Relaxed structures: P63/mmc NiSb(10-10) on Pm-3m LaAlO3(110)

3 cells of NiSb(10-10) on 3 of LaAlO3(110), with [1-21-3] along [1-11]; the film is strained by +4.6% and −3.6% in the plane and −0.3% along its normal. The learned potential PET-MAD placed the film on the substrate, for up to three pairs of terminations. DFT then relaxed up to 6 Å on each side of the interface, with the rest of the substrate held and the rest of the film rigid, and the same atoms of each slab alone.

The interface (21 Al, 21 La, 24 Ni, 63 O and 24 Sb atoms), relaxed in r2SCAN+rVV10:
153
Lattice="3.7748 5.3384 0 -7.5497 5.3384 0 0 0 46.08" pbc="T T F"
O -5.662 4.324 6.855
O -1.887 4.324 6.855
O 1.888 4.324 6.855
O 0.001 2.528 7.755
La -3.774 5.275 7.819
La 0.001 5.275 7.819
O -3.774 7.867 7.755
O 0.001 7.867 7.755
La -3.774 10.614 7.819
Al -1.886 2.825 7.929
Al 1.889 2.824 7.929
Al -1.886 8.163 7.929
O -5.661 6.617 9.064
O -1.886 6.617 9.064
O 1.889 6.617 9.064
O -1.887 3.895 9.381
O 1.887 3.895 9.381
O -1.887 9.234 9.381
O 0 0.019 10.539
Al -5.661 5.342 10.539
Al -1.886 5.342 10.539
Al 1.888 5.342 10.539
O -3.774 5.357 10.539
O 0 5.357 10.539
La -0.002 2.647 10.565
La -3.777 7.986 10.565
La -0.002 7.985 10.565
O -1.887 1.38 11.833
O -5.662 6.718 11.833
O -1.887 6.718 11.833
O -5.66 4.064 11.947
O -1.885 4.064 11.947
O 1.889 4.064 11.947
La 0 0 13.215
O -3.775 2.669 13.215
Al -1.887 2.669 13.215
O 0 2.669 13.215
Al 1.887 2.669 13.215
La -3.775 5.338 13.215
La 0 5.338 13.215
O -3.775 8.008 13.215
Al -1.887 8.008 13.215
O -1.887 1.335 14.55
O -5.662 4.004 14.55
O -1.887 4.004 14.55
O 1.887 4.004 14.55
O -5.662 6.673 14.55
O -1.887 6.673 14.55
O 0 0 15.884
La -3.775 2.669 15.884
La 0 2.669 15.884
Al -5.662 5.338 15.884
O -3.775 5.338 15.884
Al -1.887 5.338 15.884
O 0 5.338 15.884
Al 1.887 5.338 15.884
La -3.775 8.008 15.884
O -1.887 1.335 17.219
O -5.662 4.004 17.219
O -1.887 4.004 17.219
O 1.887 4.004 17.219
O -5.662 6.673 17.219
O -1.887 6.673 17.219
La 0 0 18.553
O -3.775 2.669 18.553
Al -1.887 2.669 18.553
O 0 2.669 18.553
Al 1.887 2.669 18.553
La -3.775 5.338 18.553
La 0 5.338 18.553
O -3.775 8.008 18.553
Al -1.887 8.008 18.553
O -5.673 4.081 19.802
O -1.879 4.079 19.815
O 1.89 4.049 19.861
O -5.664 6.723 19.944
O -1.884 1.393 19.96
O -1.892 6.737 19.965
O -0.01 0.032 21.238
La -0.008 2.661 21.22
Al -5.673 5.331 21.212
Al -1.876 5.331 21.238
O -3.774 5.361 21.234
O 0.008 5.364 21.235
La -3.779 7.993 21.195
La 0.005 7.975 21.228
Al 1.886 5.347 21.26
O -1.917 9.207 22.339
O -1.871 3.864 22.375
O 1.888 3.95 22.486
O -5.683 6.58 22.707
O -1.859 6.563 22.753
O 1.884 6.601 22.757
Al 1.903 2.753 23.805
Al -1.917 8.159 23.803
Al -1.875 2.808 23.867
La -3.769 5.259 23.897
O -3.783 7.863 23.897
O -0.03 7.962 23.884
O 0.031 2.552 23.958
La -7.526 5.331 23.984
La -0.013 5.334 24.045
O -5.731 4.291 24.867
O -1.84 4.329 24.884
O 1.937 4.089 25.09
Sb -2.553 1.961 26.929
Sb 2.304 3.858 27.125
Sb -3.927 5.655 27.138
Ni -0.726 0.678 28.175
Ni -4.428 3.33 28.177
Ni -2.078 4.221 28.192
Ni 0.499 5.209 28.239
Ni -5.776 6.986 28.216
Ni -3.311 7.867 28.232
Sb -0.168 2.934 29.169
Sb -6.32 4.732 29.161
Sb -1.44 6.479 29.154
Sb -3.275 3.823 30.377
Sb 1.786 5.623 30.37
Sb -4.532 7.403 30.392
Ni -1.374 2.507 31.475
Ni 1.131 3.396 31.488
Ni -5.167 5.166 31.466
Ni -2.63 6.059 31.464
Ni -0.132 6.94 31.463
Ni -3.893 9.627 31.488
Sb 0.505 1.167 32.607
Sb -0.753 4.726 32.607
Sb -2.011 8.285 32.607
Sb -2.64 2.056 33.692
Sb 2.393 3.836 33.692
Sb -3.899 5.615 33.692
Ni -0.765 0.718 34.831
Ni -4.515 3.395 34.834
Ni -2.023 4.277 34.831
Ni 0.518 5.174 34.834
Ni -5.774 6.954 34.834
Ni -3.282 7.836 34.831
Sb -0.124 2.946 35.91
Sb -6.415 4.726 35.91
Sb -1.382 6.505 35.91
Sb -3.268 3.835 37.152
Sb 1.765 5.615 37.152
Sb -4.526 7.394 37.152
Ni -1.33 2.519 38.079
Ni 1.082 3.372 38.079
Ni -5.209 5.151 38.079
Ni -2.588 6.077 38.079
Ni -0.176 6.931 38.079
Ni -3.846 9.636 38.079
Sb 0.507 1.165 39.291
Sb -0.751 4.724 39.291
Sb -2.01 8.283 39.291

The strained slab of P63/mmc NiSb(10-10) alone (24 Ni and 24 Sb atoms), relaxed in r2SCAN+rVV10:
48
Lattice="3.7748 5.3384 0 -7.5497 5.3384 0 0 0 25.6" pbc="T T F"
Sb -2.603 2.089 6.654
Sb 2.329 3.854 6.653
Sb -3.913 5.641 6.657
Ni -0.802 0.704 7.873
Ni -4.47 3.416 7.864
Ni -2.076 4.296 7.869
Ni 0.532 5.238 7.873
Ni -5.754 6.986 7.867
Ni -3.359 7.865 7.866
Sb -0.139 2.972 8.787
Sb -6.403 4.745 8.799
Sb -1.42 6.536 8.796
Sb -3.281 3.859 10.033
Sb 1.75 5.641 10.032
Sb -4.546 7.422 10.033
Ni -1.386 2.53 11.122
Ni 1.108 3.412 11.123
Ni -5.18 5.19 11.119
Ni -2.646 6.092 11.117
Ni -0.149 6.97 11.12
Ni -3.902 9.648 11.121
Sb 0.491 1.192 12.258
Sb -0.767 4.751 12.258
Sb -2.026 8.31 12.258
Sb -2.655 2.081 13.344
Sb 2.378 3.86 13.344
Sb -3.913 5.64 13.344
Ni -0.779 0.743 14.482
Ni -4.53 3.42 14.485
Ni -2.038 4.302 14.482
Ni 0.503 5.199 14.485
Ni -5.788 6.979 14.485
Ni -3.296 7.861 14.482
Sb -0.138 2.971 15.562
Sb -6.43 4.75 15.562
Sb -1.397 6.53 15.562
Sb -3.282 3.86 16.803
Sb 1.751 5.639 16.803
Sb -4.541 7.419 16.803
Ni -1.344 2.543 17.731
Ni 1.068 3.397 17.73
Ni -5.223 5.176 17.73
Ni -2.602 6.102 17.731
Ni -0.19 6.956 17.73
Ni -3.861 9.661 17.731
Sb 0.493 1.19 18.943
Sb -0.766 4.749 18.943
Sb -2.024 8.308 18.943
